Relaxed surfaces of Zn8TeSe7 (F-43m)

Miller indices refer to the conventional cell with roughly a = 11.6 Å. A slab's termination, or an adsorbate's site, needn't be the most stable one. Unless it was free, the lattice is the bulk crystal's, which may come from another functional.

A (110) slab (21 Se, 3 Te and 24 Zn atoms), relaxed in r2SCAN with the first 16 atoms held:
48
Lattice="8.0969 0 0 0 11.4507 0 0 0 24.4612" pbc="T T F"
Se 0 0.005 11.178
Se 4.048 0 11.178
Zn 2.03 1.427 11.178
Zn 6.067 1.427 11.178
Se 0 5.72 11.178
Te 4.048 5.725 11.178
Zn 1.944 7.213 11.178
Zn 6.153 7.213 11.178
Zn 0 9.963 13.123
Se 2.02 2.863 13.199
Se 6.076 2.863 13.199
Zn 0 4.298 13.208
Se 2.028 8.588 13.206
Se 6.069 8.588 13.206
Zn 4.048 10.023 13.197
Zn 4.048 4.237 13.283
Te 0 11.314 6.732
Se 4.048 5.678 6.995
Se 0 5.664 7.071
Se 4.048 11.348 7.055
Zn 2.065 1.072 7.612
Zn 6.032 1.072 7.612
Zn 2.032 6.773 7.687
Zn 6.065 6.773 7.687
Zn 4.048 4.271 8.986
Zn 0 4.33 9.101
Zn 0 10.094 9.065
Zn 4.048 10.057 9.117
Se 2.014 2.876 9.18
Se 6.083 2.876 9.18
Se 2.009 8.65 9.192
Se 6.088 8.65 9.192
Se 4.048 0.023 15.209
Se 0 5.765 15.173
Se 4.048 5.769 15.194
Te 0 0.004 15.278
Zn 2.099 1.542 15.311
Zn 5.998 1.542 15.311
Zn 2.024 7.185 15.268
Zn 6.072 7.185 15.268
Zn 0 3.928 16.725
Zn 4.048 9.601 16.728
Zn 4.048 3.986 16.779
Zn 0 9.45 16.867
Se 2.039 2.854 17.366
Se 6.058 2.854 17.366
Se 2.075 8.399 17.379
Se 6.022 8.399 17.379

A (110) slab (21 Se, 3 Te and 24 Zn atoms), relaxed in r2SCAN:
48
Lattice="8.0969 0 0 0 11.4507 0 0 0 26.4128" pbc="T T F"
Se 2.031 2.895 7.036
Se 6.066 2.895 7.036
Zn 4.048 3.922 7.636
Zn 0 3.883 7.689
Te 0 11.26 8.757
Zn 2.059 1.363 9.014
Zn 6.038 1.363 9.014
Se 4.048 11.448 9.012
Se 0 5.813 9.21
Se 4.048 5.826 9.158
Zn 2.028 6.972 9.758
Zn 6.069 6.972 9.758
Se 1.995 2.862 11.118
Se 6.102 2.862 11.118
Zn 4.048 4.171 11.146
Zn 0 10.258 11.092
Zn 4.048 10.309 11.089
Se 2.031 8.784 11.247
Se 6.066 8.784 11.247
Zn 0 4.273 11.266
Se 0 0.1 13.206
Se 4.048 0.121 13.206
Zn 2.02 1.533 13.206
Zn 6.077 1.533 13.206
Se 0 5.816 13.206
Te 4.048 5.771 13.206
Zn 1.955 7.333 13.206
Zn 6.142 7.333 13.206
Zn 0 4.273 15.147
Se 2.031 8.784 15.166
Se 6.066 8.784 15.166
Se 1.995 2.862 15.295
Se 6.102 2.862 15.295
Zn 4.048 4.171 15.266
Zn 0 10.258 15.32
Zn 4.048 10.309 15.324
Zn 2.028 6.972 16.654
Zn 6.069 6.972 16.654
Se 0 5.813 17.203
Se 4.048 5.826 17.255
Zn 2.059 1.363 17.398
Zn 6.038 1.363 17.398
Se 4.048 11.448 17.401
Te 0 11.26 17.656
Zn 0 3.883 18.723
Zn 4.048 3.922 18.777
Se 2.031 2.895 19.377
Se 6.066 2.895 19.377

A (100) slab (14 Se, 2 Te and 16 Zn atoms), relaxed in r2SCAN with the first 12 atoms held:
32
Lattice="8.0969 0 0 0 8.0969 0 0 0 25.7714" pbc="T T F"
Te 0 0 11.428
Se 4.048 0 11.433
Se 0 4.048 11.423
Se 4.048 4.048 11.428
Zn 4.048 2.03 12.855
Zn 0 2.104 12.916
Zn 0 5.993 12.916
Zn 4.048 6.067 12.855
Se 2.028 2.02 14.291
Se 6.069 2.02 14.291
Se 2.028 6.076 14.291
Se 6.069 6.076 14.291
Zn 4.048 2.107 8.32
Zn 0 6.078 8.419
Se 1.82 2.045 8.507
Se 6.277 2.045 8.507
Se 2.249 6.039 8.497
Se 5.848 6.039 8.497
Zn 2.122 8.089 9.908
Zn 5.975 8.089 9.908
Zn 2.029 4.048 9.997
Zn 6.068 4.048 9.997
Zn 2.024 4.052 15.723
Zn 6.073 4.052 15.723
Zn 2.008 8.093 15.699
Zn 6.089 8.093 15.699
Se 4.048 0.269 17.099
Se 0 4.283 17.145
Se 0 7.898 17.164
Zn 0 2.044 17.281
Zn 4.048 6.158 17.447
Te 4.048 3.749 17.457

A (331) slab (28 Se, 4 Te and 32 Zn atoms), relaxed in r2SCAN with the first 27 atoms held:
64
Lattice="8.0969 0 0 4.0484 17.6468 0 0 0 23.849" pbc="T T F"
Zn 4.048 0.003 9.816
Zn 6.078 8.819 9.823
Zn 10.115 8.819 9.823
Se 4.048 7.435 10.149
Se 8.097 7.43 10.15
Se 6.076 16.254 10.154
Se 10.117 16.254 10.154
Zn 2.104 3.306 11.122
Zn 5.993 3.306 11.122
Zn 4.048 12.079 11.14
Zn 8.097 12.037 11.226
Se 4.048 1.852 11.465
Te 8.097 1.858 11.464
Se 6.069 10.68 11.46
Se 10.125 10.68 11.46
Zn 4.048 6.428 12.384
Zn 8.097 6.504 12.443
Zn 6.067 15.321 12.45
Zn 10.127 15.321 12.45
Se 2.02 5.109 12.781
Se 6.076 5.109 12.781
Se 4.048 13.932 12.777
Se 8.097 13.937 12.776
Zn 6.153 9.807 13.749
Zn 10.041 9.807 13.749
Zn 4.048 0.934 13.767
Zn 8.097 0.892 13.853
Se 8.097 0.741 7.342
Se 4.048 0.737 7.449
Se 6.023 9.401 7.407
Se 10.171 9.401 7.407
Zn 8.097 10.497 7.642
Zn 4.048 10.673 7.75
Zn 2.017 1.915 7.77
Zn 6.079 1.915 7.77
Te 8.097 12.932 8.455
Se 2.037 4.171 8.659
Se 6.06 4.171 8.659
Se 4.048 12.907 8.707
Zn 4.048 5.414 8.992
Zn 6.008 14.217 9.044
Zn 10.186 14.217 9.044
Zn 8.097 5.355 9.076
Zn 4.048 17.604 9.693
Se 8.097 8.334 14.01
Se 6.086 17.167 13.992
Se 10.108 17.167 13.992
Te 4.048 8.341 14.093
Zn 2.013 3.92 15.214
Zn 6.084 3.92 15.214
Zn 4.048 12.791 15.179
Zn 8.097 12.839 15.253
Se 4.048 2.637 15.423
Se 6.092 11.516 15.405
Se 10.102 11.516 15.405
Se 8.097 2.611 15.489
Zn 8.097 6.781 15.906
Zn 6.034 15.707 15.932
Zn 10.16 15.707 15.932
Zn 4.048 6.651 16.062
Se 4.048 14.716 16.707
Se 1.973 5.802 16.794
Se 6.124 5.802 16.794
Te 8.097 14.783 17.062

A (211) slab (35 Se, 5 Te and 40 Zn atoms), relaxed in r2SCAN with the first 32 atoms held:
80
Lattice="8.0969 0 0 0 19.8333 0 0 0 24.788" pbc="T T F"
Zn 2.03 4.13 10.646
Zn 6.067 4.13 10.646
Se 2.02 6.608 10.64
Se 6.076 6.608 10.64
Zn 1.944 14.081 10.596
Zn 6.153 14.081 10.596
Se 2.028 16.531 10.645
Se 6.069 16.531 10.645
Zn 4.048 0.833 11.811
Se 0 3.309 11.807
Se 4.048 3.306 11.811
Zn 4.048 10.645 11.811
Zn 0 10.741 11.805
Se 0 13.219 11.816
Te 4.048 13.222 11.811
Zn 0 0.859 11.904
Zn 2.104 7.47 12.934
Zn 5.993 7.47 12.934
Se 2.02 9.92 12.982
Se 6.076 9.92 12.982
Zn 2.019 17.352 12.983
Zn 6.078 17.352 12.983
Se 2.028 19.83 12.978
Se 6.069 19.83 12.978
Zn 0 4.034 14.149
Zn 4.048 4.13 14.142
Te 0 6.611 14.149
Zn 0 14.055 14.149
Se 0 16.528 14.149
Se 4.048 16.531 14.144
Se 4.048 6.608 14.153
Zn 4.048 14.081 14.241
Te 4.048 6.963 6.729
Se 0 6.781 7.019
Se 0 16.572 6.957
Se 4.048 16.649 7.009
Zn 4.048 4.662 7.525
Zn 0 4.617 7.647
Zn 0 14.411 7.572
Zn 4.048 14.485 7.651
Se 2.022 13.192 8.244
Se 6.075 13.192 8.244
Se 2.056 3.397 8.254
Se 6.041 3.397 8.254
Zn 2.125 1.11 8.817
Zn 5.972 1.11 8.817
Zn 2.034 10.917 8.901
Zn 6.063 10.917 8.901
Zn 0 17.008 9.247
Zn 0 7.223 9.304
Zn 4.048 7.204 9.255
Zn 4.048 17.111 9.286
Te 0 19.72 9.416
Se 0 9.824 9.513
Se 4.048 9.793 9.506
Se 4.048 19.755 9.508
Se 2.037 3.167 15.226
Se 6.06 3.167 15.226
Se 2.007 13.08 15.237
Se 6.09 13.08 15.237
Zn 1.997 0.479 15.397
Zn 6.1 0.479 15.397
Zn 2.017 10.385 15.412
Zn 6.08 10.385 15.412
Zn 4.048 7.588 16.55
Zn 0 17.482 16.536
Se 0 0.047 16.615
Se 4.048 9.987 16.613
Zn 4.048 17.414 16.554
Zn 1.998 4.926 16.672
Zn 6.099 4.926 16.672
Zn 0 7.634 16.676
Se 0 10.035 16.657
Zn 1.963 14.746 16.768
Zn 6.134 14.746 16.768
Te 4.048 0.141 16.885
Se 2.004 16.685 17.848
Se 6.093 16.685 17.848
Se 2.049 6.807 17.875
Se 6.047 6.807 17.875
